Relaxed structures from a DFT study of SiCl3 adsorbed on Si-terminated hexagonal MoSi2(10-11)

They can include metastable forms and reference structures, such as a clean host or a free molecule. Learned potentials proposed many of the starting structures, and made any amorphous part.

A slab (Cl3Mo18Si43), relaxed in rev-vdW-DF2 with the first 27 atoms held:
64
Lattice="10.3614 0 0 -1.1248 10.3002 0 0 0 22.5" pbc="T T F"
Si 4.466 0.665 6
Si 9.451 2.389 6.018
Si 7.545 4.098 6
Si 2.169 5.822 6.018
Si 0.262 7.532 6
Si 5.248 9.255 6.018
Si 1.502 1.751 6.596
Si 4.58 5.184 6.596
Si 7.659 8.617 6.596
Si 7.383 1.099 7.139
Mo 5.476 2.832 7.148
Si 0.1 4.532 7.139
Mo 8.555 6.265 7.148
Si 3.179 7.965 7.139
Mo 1.273 9.699 7.148
Mo 9.818 0.487 7.717
Mo 2.536 3.92 7.717
Mo 5.614 7.354 7.717
Si 3.408 1.566 8.296
Mo 8.417 3.292 8.287
Si 6.487 4.999 8.296
Mo 1.134 6.726 8.287
Si -0.796 8.433 8.296
Mo 4.213 10.159 8.287
Si 0.491 2.657 8.839
Si 3.57 6.09 8.839
Si 6.649 9.524 8.839
Si 1.388 0.371 9.377
Si 6.364 2.112 9.423
Si 4.467 3.806 9.374
Si 9.439 5.522 9.425
Si 7.547 7.239 9.383
Si 2.17 8.975 9.428
Si 8.766 1.482 10.066
Si 1.49 4.91 10.084
Si 4.565 8.338 10.075
Mo 2.347 2.558 10.476
Mo 5.419 5.985 10.477
Si 0.094 7.679 10.527
Mo 8.489 9.417 10.54
Si 4.268 0.84 10.582
Si 7.357 4.263 10.589
Mo 6.679 0.197 11.144
Mo 9.786 3.624 11.182
Mo 2.509 7.056 11.187
Mo 5.263 3.051 11.607
Mo 8.345 6.468 11.617
Mo 1.072 9.913 11.614
Si 0.331 1.28 11.83
Si 3.397 4.706 11.829
Si 6.446 8.123 11.83
Si 7.649 2.391 12.247
Si 0.397 5.819 12.234
Si 3.476 9.276 12.226
Si 8.693 0.115 12.73
Si -0.755 8.434 12.731
Si 3.243 1.74 12.828
Si 1.493 3.435 12.838
Si 6.302 5.154 12.82
Si 4.585 6.877 12.843
Si 7.601 10.055 15.059
Cl 7.069 0.785 15.738
Cl 7.453 8.128 15.764
Cl 0.039 0.624 15.88

A slab (Cl3Mo18Si43), relaxed in rev-vdW-DF2 with the first 27 atoms held:
64
Lattice="10.3614 0 0 -1.1248 10.3002 0 0 0 22.5" pbc="T T F"
Si 4.466 0.665 6
Si 9.451 2.389 6.018
Si 7.545 4.098 6
Si 2.169 5.822 6.018
Si 0.262 7.532 6
Si 5.248 9.255 6.018
Si 1.502 1.751 6.596
Si 4.58 5.184 6.596
Si 7.659 8.617 6.596
Si 7.383 1.099 7.139
Mo 5.476 2.832 7.148
Si 0.1 4.532 7.139
Mo 8.555 6.265 7.148
Si 3.179 7.965 7.139
Mo 1.273 9.699 7.148
Mo 9.818 0.487 7.717
Mo 2.536 3.92 7.717
Mo 5.614 7.354 7.717
Si 3.408 1.566 8.296
Mo 8.417 3.292 8.287
Si 6.487 4.999 8.296
Mo 1.134 6.726 8.287
Si -0.796 8.433 8.296
Mo 4.213 10.159 8.287
Si 0.491 2.657 8.839
Si 3.57 6.09 8.839
Si 6.649 9.524 8.839
Si 1.387 0.367 9.376
Si 6.363 2.105 9.433
Si 4.468 3.805 9.372
Si 9.441 5.543 9.437
Si 7.548 7.241 9.37
Si 2.153 8.974 9.425
Si 8.766 1.485 10.088
Si 1.484 4.915 10.094
Si 4.561 8.351 10.081
Mo 2.339 2.552 10.468
Mo 5.416 5.993 10.475
Mo 8.5 9.428 10.462
Si 4.274 0.844 10.596
Si 7.346 4.284 10.588
Si 0.067 7.674 10.633
Mo 6.708 0.196 11.188
Mo 9.78 3.627 11.176
Mo 2.515 7.073 11.156
Mo 5.249 3.061 11.618
Mo 8.329 6.498 11.601
Mo 1.052 9.913 11.619
Si 0.314 1.273 11.837
Si 3.382 4.722 11.834
Si 6.471 8.147 11.81
Si 7.657 2.437 12.235
Si 3.462 9.272 12.226
Si 0.368 5.825 12.404
Si 8.77 0.016 12.822
Si 3.219 1.734 12.83
Si 1.479 3.416 12.793
Si 6.314 5.173 12.84
Si 4.567 6.875 12.82
Si 9.346 8.602 12.803
Si 0.657 5.907 14.777
Cl 2.563 5.547 15.507
Cl 9.766 4.468 15.588
Cl 0.11 7.704 15.663

A slab (Cl3Mo18Si43), relaxed in rev-vdW-DF2 with the first 27 atoms held:
64
Lattice="10.3614 0 0 -1.1248 10.3002 0 0 0 22.5" pbc="T T F"
Si 4.466 0.665 6
Si 9.451 2.389 6.018
Si 7.545 4.098 6
Si 2.169 5.822 6.018
Si 0.262 7.532 6
Si 5.248 9.255 6.018
Si 1.502 1.751 6.596
Si 4.58 5.184 6.596
Si 7.659 8.617 6.596
Si 7.383 1.099 7.139
Mo 5.476 2.832 7.148
Si 0.1 4.532 7.139
Mo 8.555 6.265 7.148
Si 3.179 7.965 7.139
Mo 1.273 9.699 7.148
Mo 9.818 0.487 7.717
Mo 2.536 3.92 7.717
Mo 5.614 7.354 7.717
Si 3.408 1.566 8.296
Mo 8.417 3.292 8.287
Si 6.487 4.999 8.296
Mo 1.134 6.726 8.287
Si -0.796 8.433 8.296
Mo 4.213 10.159 8.287
Si 0.491 2.657 8.839
Si 3.57 6.09 8.839
Si 6.649 9.524 8.839
Si 1.389 0.373 9.383
Si 6.373 2.108 9.428
Si 4.467 3.805 9.377
Si 9.443 5.545 9.423
Si 7.546 7.239 9.374
Si 2.157 8.955 9.425
Si 8.768 1.471 10.075
Si 1.484 4.916 10.067
Si 4.569 8.344 10.084
Si 4.298 0.812 10.527
Mo 2.331 2.55 10.54
Mo 5.426 5.992 10.476
Mo 8.498 9.418 10.476
Si 7.348 4.274 10.582
Si 0.074 7.696 10.589
Mo 9.758 3.63 11.145
Mo 6.713 0.189 11.187
Mo 2.504 7.058 11.183
Mo 5.276 3.046 11.614
Mo 8.342 6.485 11.607
Mo 1.063 9.902 11.617
Si 0.288 1.256 11.828
Si 3.41 4.714 11.832
Si 6.476 8.139 11.829
Si 7.68 2.411 12.227
Si 0.366 5.825 12.248
Si 3.476 9.254 12.234
Si 3.448 1.57 12.732
Si 1.411 3.548 12.732
Si 8.79 0.009 12.843
Si 6.32 5.173 12.828
Si 4.572 6.87 12.838
Si 9.381 8.588 12.819
Si 1.434 3.179 15.06
Cl -0.223 4.211 15.737
Cl 1.276 1.252 15.762
Cl 3.108 4.041 15.892

A slab (Cl3Mo18Si43), relaxed in rev-vdW-DF2 with the first 27 atoms held:
64
Lattice="10.3614 0 0 -1.1248 10.3002 0 0 0 22.5" pbc="T T F"
Si 4.466 0.665 6
Si 9.451 2.389 6.018
Si 7.545 4.098 6
Si 2.169 5.822 6.018
Si 0.262 7.532 6
Si 5.248 9.255 6.018
Si 1.502 1.751 6.596
Si 4.58 5.184 6.596
Si 7.659 8.617 6.596
Si 7.383 1.099 7.139
Mo 5.476 2.832 7.148
Si 0.1 4.532 7.139
Mo 8.555 6.265 7.148
Si 3.179 7.965 7.139
Mo 1.273 9.699 7.148
Mo 9.818 0.487 7.717
Mo 2.536 3.92 7.717
Mo 5.614 7.354 7.717
Si 3.408 1.566 8.296
Mo 8.417 3.292 8.287
Si 6.487 4.999 8.296
Mo 1.134 6.726 8.287
Si -0.796 8.433 8.296
Mo 4.213 10.159 8.287
Si 0.491 2.657 8.839
Si 3.57 6.09 8.839
Si 6.649 9.524 8.839
Si 1.389 0.372 9.372
Si 6.362 2.109 9.437
Si 4.47 3.807 9.37
Si 9.436 5.541 9.425
Si 7.545 7.234 9.376
Si 2.159 8.972 9.433
Si 8.766 1.482 10.094
Si 1.482 4.917 10.081
Si 4.563 8.352 10.088
Mo 2.337 2.56 10.475
Mo 5.421 5.994 10.462
Mo 8.497 9.419 10.468
Si 4.267 0.851 10.588
Si 7.35 4.241 10.633
Si 0.07 7.711 10.596
Mo 6.701 0.194 11.176
Mo 9.797 3.64 11.155
Mo 2.504 7.062 11.189
Mo 5.25 3.065 11.601
Mo 8.335 6.48 11.619
Mo 1.045 9.928 11.618
Si 0.302 1.288 11.833
Si 3.392 4.713 11.81
Si 6.472 8.14 11.837
Si 0.383 5.838 12.227
Si 3.453 9.304 12.235
Si 7.652 2.392 12.403
Si 3.235 1.74 12.84
Si 1.488 3.441 12.82
Si 6.268 5.169 12.802
Si 4.566 6.883 12.822
Si 9.376 8.601 12.83
Si 7.636 10.283 12.793
Si 7.949 2.483 14.775
Cl 9.847 2.082 15.504
Cl 6.663 1.082 15.596
Cl 7.452 4.301 15.649

A slab (Cl3Mo18Si43), relaxed in rev-vdW-DF2 with the first 27 atoms held:
64
Lattice="10.3614 0 0 -1.1248 10.3002 0 0 0 22.5" pbc="T T F"
Si 4.466 0.665 6
Si 9.451 2.389 6.018
Si 7.545 4.098 6
Si 2.169 5.822 6.018
Si 0.262 7.532 6
Si 5.248 9.255 6.018
Si 1.502 1.751 6.596
Si 4.58 5.184 6.596
Si 7.659 8.617 6.596
Si 7.383 1.099 7.139
Mo 5.476 2.832 7.148
Si 0.1 4.532 7.139
Mo 8.555 6.265 7.148
Si 3.179 7.965 7.139
Mo 1.273 9.699 7.148
Mo 9.818 0.487 7.717
Mo 2.536 3.92 7.717
Mo 5.614 7.354 7.717
Si 3.408 1.566 8.296
Mo 8.417 3.292 8.287
Si 6.487 4.999 8.296
Mo 1.134 6.726 8.287
Si -0.796 8.433 8.296
Mo 4.213 10.159 8.287
Si 0.491 2.657 8.839
Si 3.57 6.09 8.839
Si 6.649 9.524 8.839
Si 1.391 0.366 9.361
Si 6.381 2.104 9.412
Si 4.477 3.802 9.371
Si 9.418 5.546 9.435
Si 7.536 7.234 9.386
Si 2.154 8.964 9.417
Si 1.456 4.901 10.012
Si 8.773 1.481 10.076
Si 4.564 8.333 10.075
Mo 2.367 2.559 10.477
Mo 8.507 9.43 10.455
Si 4.28 0.811 10.557
Mo 5.413 5.96 10.553
Si 0.058 7.682 10.611
Si 7.343 4.296 10.657
Mo 2.495 7.078 11.133
Mo 6.706 0.189 11.178
Mo 9.798 3.613 11.164
Mo 5.231 2.989 11.612
Mo 8.398 6.542 11.619
Mo 1.053 9.925 11.599
Si 0.303 1.262 11.826
Si 3.245 4.711 11.774
Si 6.463 8.129 11.816
Si 7.682 2.375 12.209
Si 3.435 9.3 12.231
Si 0.445 5.795 12.313
Si 3.21 1.686 12.814
Si 1.482 3.383 12.83
Si 4.495 7.016 12.816
Si 9.409 8.7 12.784
Si 7.608 10.292 12.828
Si 5.279 4.851 13.136
Cl 7.969 5.793 14.188
Si -0.231 5.846 14.575
Cl 0.044 4.218 15.83
Cl 0.091 7.51 15.76
